Relaxed structures: Fm-3m ZrO2(111) on P-3m1 CaMg2Bi2(0001)

7 cells of ZrO2(111) on 4 of CaMg2Bi2(0001), with [12-3] along [11-20]; the film is strained by −0.4% and −0.4% in the plane and +0.6% along its normal. The learned potential PET-MAD placed the film on the substrate, for up to three pairs of terminations. DFT then relaxed up to 6 Å on each side of the interface, with the rest of the substrate held and the rest of the film rigid, and the same atoms of each slab alone.

The interface (24 Bi, 12 Ca, 24 Mg, 98 O and 49 Zr atoms), relaxed in r2SCAN+rVV10:
207
Lattice="9.4682 0 0 -4.7341 8.1997 0 0 0 56" pbc="T T F"
Mg 2.366 1.37 6.936
Mg 7.1 1.37 6.936
Mg -0.001 5.47 6.936
Mg 4.733 5.47 6.936
Bi 0.001 2.736 7.555
Bi 4.735 2.736 7.555
Bi -2.366 6.836 7.555
Bi 2.368 6.836 7.555
Ca 0.005 0.002 9.524
Ca 4.739 0.002 9.524
Ca -2.362 4.101 9.524
Ca 2.372 4.101 9.524
Bi 2.367 1.367 11.383
Bi 7.101 1.367 11.383
Bi 0 5.466 11.383
Bi 4.734 5.466 11.383
Mg 0 2.733 12.376
Mg 4.734 2.733 12.376
Mg -2.367 6.833 12.376
Mg 2.367 6.833 12.376
Mg 2.367 1.367 14.345
Mg 7.101 1.367 14.345
Mg 0 5.466 14.345
Mg 4.734 5.466 14.345
Bi 0 2.733 15.339
Bi 4.734 2.733 15.339
Bi -2.367 6.833 15.339
Bi 2.367 6.833 15.339
Ca 0 0 17.186
Ca 4.734 0 17.186
Ca -2.367 4.1 17.186
Ca 2.367 4.1 17.186
Bi 2.367 1.367 19.034
Bi 7.101 1.367 19.034
Bi 0 5.466 19.034
Bi 4.734 5.466 19.034
Mg 0 2.733 20.027
Mg 4.734 2.733 20.027
Mg -2.367 6.833 20.027
Mg 2.367 6.833 20.027
Mg 2.367 1.367 21.996
Mg 7.101 1.367 21.996
Mg 0 5.466 21.996
Mg 4.734 5.466 21.996
Bi 0.012 2.735 22.998
Bi 4.726 2.722 22.99
Bi -2.371 6.83 23.018
Bi 2.375 6.835 22.981
Ca 2.42 4.171 24.834
Ca 0.044 8.155 24.82
Ca 9.429 0.011 24.861
Ca 7.06 4.041 24.859
Bi 2.473 1.508 26.717
Bi -0.052 5.162 26.739
Bi 6.978 1.25 26.778
Bi 4.889 5.691 26.9
Mg 4.762 2.974 27.537
Mg -0.057 2.418 27.612
Mg 2.219 6.618 27.587
Mg -1.968 7.051 27.583
O 0.366 2.056 29.55
O 4.327 3.01 29.496
O 1.756 6.147 29.48
O -1.6 7.682 29.501
O -2.102 4.396 29.946
Zr 2.68 1.656 29.995
O 6.783 0.942 30.127
O 4.784 6.912 30.051
Zr 6.063 2.844 30.619
Zr -0.086 3.96 30.616
Zr 3.344 5.324 30.58
Zr -2.738 6.328 30.608
Zr 8.822 0.54 30.698
Zr 0.754 7.588 30.68
O 2.049 3.631 30.828
O 1.48 0.439 31.339
O 4.408 1.17 31.252
O -0.525 5.972 31.279
O 5.284 4.762 31.353
O -1.254 2.539 31.462
O 2.691 7.11 31.488
O 6.024 2.754 32.715
O -2.692 6.416 32.679
O 8.823 0.492 32.799
O 0.164 4.068 32.76
O 3.271 5.114 32.764
O 0.685 7.609 32.814
O 2.702 1.798 33.088
Zr 1.406 0.204 33.48
Zr 4.661 1.311 33.507
Zr 5.365 4.814 33.512
Zr -0.641 5.995 33.516
Zr -1.358 2.45 33.584
Zr 2.039 3.646 33.637
Zr 2.713 7.161 33.596
O -2.031 4.421 34.184
O 4.735 6.718 34.243
O 6.805 0.922 34.301
O 0.594 2.09 34.316
O 4.141 3.323 34.335
O 1.335 5.654 34.335
O -1.358 7.88 34.266
O 1.355 0.14 35.761
O 4.737 1.312 35.761
O -1.35 2.483 35.761
O 2.032 3.655 35.761
O 5.413 4.826 35.761
O -0.673 5.997 35.761
O 2.708 7.169 35.761
Zr 6.766 0.921 36.502
Zr 0.679 2.093 36.502
Zr 4.061 3.264 36.502
Zr -2.026 4.436 36.502
Zr 1.355 5.607 36.502
Zr 4.737 6.778 36.502
Zr -1.35 7.95 36.502
O 8.795 0.531 37.243
O 2.708 1.702 37.243
O 6.09 2.874 37.243
O 0.003 4.045 37.243
O 3.384 5.216 37.243
O -2.702 6.388 37.243
O 0.679 7.559 37.243
O 6.766 0.921 38.711
O 0.679 2.093 38.711
O 4.061 3.264 38.711
O -2.026 4.435 38.711
O 1.355 5.607 38.711
O 4.737 6.778 38.711
O -1.35 7.95 38.711
Zr 8.795 0.531 39.452
Zr 2.708 1.702 39.452
Zr 6.09 2.874 39.452
Zr 0.003 4.045 39.452
Zr 3.384 5.216 39.452
Zr -2.702 6.388 39.452
Zr 0.679 7.559 39.452
O 1.355 0.14 40.193
O 4.737 1.312 40.193
O -1.35 2.483 40.193
O 2.032 3.654 40.193
O 5.413 4.826 40.193
O -0.673 5.997 40.193
O 2.708 7.169 40.193
O 8.795 0.531 41.661
O 2.708 1.702 41.661
O 6.09 2.874 41.661
O 0.003 4.045 41.661
O 3.384 5.216 41.661
O -2.702 6.388 41.661
O 0.679 7.559 41.661
Zr 1.355 0.14 42.402
Zr 4.737 1.312 42.402
Zr -1.35 2.483 42.402
Zr 2.032 3.655 42.402
Zr 5.413 4.826 42.402
Zr -0.673 5.997 42.402
Zr 2.708 7.169 42.402
O 6.766 0.921 43.143
O 0.679 2.093 43.143
O 4.061 3.264 43.143
O -2.026 4.435 43.143
O 1.355 5.607 43.143
O 4.737 6.778 43.143
O -1.35 7.949 43.143
O 1.357 0.139 44.611
O 4.738 1.31 44.611
O -1.349 2.482 44.611
O 2.033 3.653 44.611
O 5.414 4.824 44.611
O -0.672 5.996 44.611
O 2.709 7.167 44.611
Zr 6.763 0.919 45.347
Zr 0.676 2.091 45.347
Zr 4.058 3.262 45.347
Zr -2.029 4.434 45.347
Zr 1.352 5.605 45.347
Zr 4.734 6.776 45.347
Zr -1.353 7.948 45.347
O 8.796 0.529 46.098
O 2.709 1.7 46.098
O 6.091 2.872 46.098
O 0.004 4.043 46.098
O 3.386 5.215 46.098
O -2.701 6.386 46.098
O 0.68 7.558 46.098
O 6.769 0.92 47.508
O 0.682 2.091 47.508
O 4.063 3.263 47.508
O -2.023 4.434 47.508
O 1.358 5.606 47.508
O 4.74 6.777 47.508
O -1.347 7.948 47.508
Zr 8.794 0.524 48.254
Zr 2.707 1.696 48.254
Zr 6.089 2.867 48.254
Zr 0.002 4.039 48.254
Zr 3.383 5.21 48.254
Zr -2.703 6.381 48.254
Zr 0.678 7.553 48.254
O 1.359 0.141 49.056
O 4.74 1.312 49.056
O -1.346 2.484 49.056
O 2.035 3.655 49.056
O 5.417 4.827 49.056
O -0.67 5.998 49.056
O 2.712 7.169 49.056

The strained slab of Fm-3m ZrO2(111) alone (98 O and 49 Zr atoms), relaxed in r2SCAN+rVV10:
147
Lattice="9.4682 0 0 -4.7341 8.1997 0 0 0 33.6" pbc="T T F"
O 6.777 0.903 7.2
O 0.691 2.074 7.2
O 4.072 3.245 7.2
O -2.014 4.417 7.2
O 1.367 5.588 7.2
O 4.749 6.76 7.2
O -1.338 7.931 7.2
Zr 8.805 0.512 7.994
Zr 2.718 1.683 7.994
Zr 6.1 2.855 7.994
Zr 0.013 4.026 7.994
Zr 3.394 5.198 7.994
Zr -2.692 6.369 7.994
Zr 0.689 7.54 7.994
O 1.367 0.122 8.736
O 4.748 1.293 8.736
O -1.339 2.464 8.736
O 2.043 3.636 8.736
O 5.424 4.807 8.736
O -0.662 5.979 8.736
O 2.719 7.15 8.736
O 8.806 0.512 10.146
O 2.719 1.684 10.146
O 6.101 2.855 10.146
O 0.014 4.027 10.146
O 3.396 5.198 10.146
O -2.691 6.37 10.146
O 0.69 7.541 10.146
Zr 1.366 0.122 10.893
Zr 4.748 1.294 10.893
Zr -1.339 2.465 10.893
Zr 2.043 3.636 10.893
Zr 5.424 4.808 10.893
Zr -0.663 5.979 10.893
Zr 2.719 7.15 10.893
O 6.777 0.903 11.633
O 0.69 2.075 11.633
O 4.072 3.246 11.633
O -2.015 4.417 11.633
O 1.367 5.589 11.633
O 4.748 6.76 11.633
O -1.339 7.931 11.633
O 1.367 0.123 13.107
O 4.749 1.294 13.107
O -1.338 2.466 13.107
O 2.043 3.637 13.107
O 5.425 4.809 13.107
O -0.662 5.98 13.107
O 2.72 7.151 13.107
Zr 6.777 0.904 13.848
Zr 0.691 2.075 13.848
Zr 4.072 3.247 13.848
Zr -2.014 4.418 13.848
Zr 1.367 5.59 13.848
Zr 4.749 6.761 13.848
Zr -1.338 7.932 13.848
O 8.806 0.513 14.589
O 2.72 1.685 14.589
O 6.101 2.856 14.589
O 0.014 4.027 14.589
O 3.396 5.199 14.589
O -2.691 6.37 14.589
O 0.691 7.542 14.589
O 6.777 0.904 16.057
O 0.691 2.075 16.057
O 4.072 3.247 16.057
O -2.014 4.418 16.057
O 1.367 5.589 16.057
O 4.749 6.761 16.057
O -1.338 7.932 16.057
Zr 8.806 0.513 16.798
Zr 2.72 1.685 16.798
Zr 6.101 2.856 16.798
Zr 0.014 4.028 16.798
Zr 3.396 5.199 16.798
Zr -2.691 6.37 16.798
Zr 0.691 7.542 16.798
O 1.367 0.123 17.539
O 4.749 1.294 17.539
O -1.338 2.466 17.539
O 2.043 3.637 17.539
O 5.425 4.808 17.539
O -0.662 5.98 17.539
O 2.72 7.151 17.539
O 8.806 0.513 19.008
O 2.72 1.685 19.008
O 6.101 2.856 19.008
O 0.014 4.028 19.008
O 3.396 5.199 19.008
O -2.691 6.37 19.008
O 0.691 7.542 19.008
Zr 1.367 0.123 19.749
Zr 4.748 1.294 19.749
Zr -1.338 2.466 19.749
Zr 2.043 3.637 19.749
Zr 5.425 4.809 19.749
Zr -0.662 5.98 19.749
Zr 2.72 7.151 19.749
O 6.777 0.904 20.489
O 0.691 2.075 20.489
O 4.072 3.247 20.489
O -2.014 4.418 20.489
O 1.367 5.589 20.489
O 4.748 6.761 20.489
O -1.338 7.932 20.489
O 1.368 0.122 21.958
O 4.75 1.293 21.958
O -1.337 2.464 21.958
O 2.044 3.636 21.958
O 5.426 4.807 21.958
O -0.661 5.979 21.958
O 2.721 7.15 21.958
Zr 6.774 0.902 22.693
Zr 0.688 2.073 22.693
Zr 4.069 3.245 22.693
Zr -2.018 4.416 22.693
Zr 1.364 5.588 22.693
Zr 4.745 6.759 22.693
Zr -1.341 7.93 22.693
O 8.808 0.512 23.444
O 2.721 1.683 23.444
O 6.102 2.855 23.444
O 0.016 4.026 23.444
O 3.397 5.197 23.444
O -2.689 6.369 23.444
O 0.692 7.54 23.444
O 6.78 0.903 24.854
O 0.694 2.074 24.854
O 4.075 3.245 24.854
O -2.012 4.417 24.854
O 1.37 5.588 24.854
O 4.751 6.76 24.854
O -1.335 7.931 24.854
Zr 8.805 0.507 25.6
Zr 2.719 1.678 25.6
Zr 6.1 2.85 25.6
Zr 0.014 4.021 25.6
Zr 3.395 5.193 25.6
Zr -2.692 6.364 25.6
Zr 0.69 7.535 25.6
O 1.371 0.124 26.403
O 4.752 1.295 26.403
O -1.335 2.466 26.403
O 2.047 3.638 26.403
O 5.428 4.809 26.403
O -0.658 5.981 26.403
O 2.723 7.152 26.403
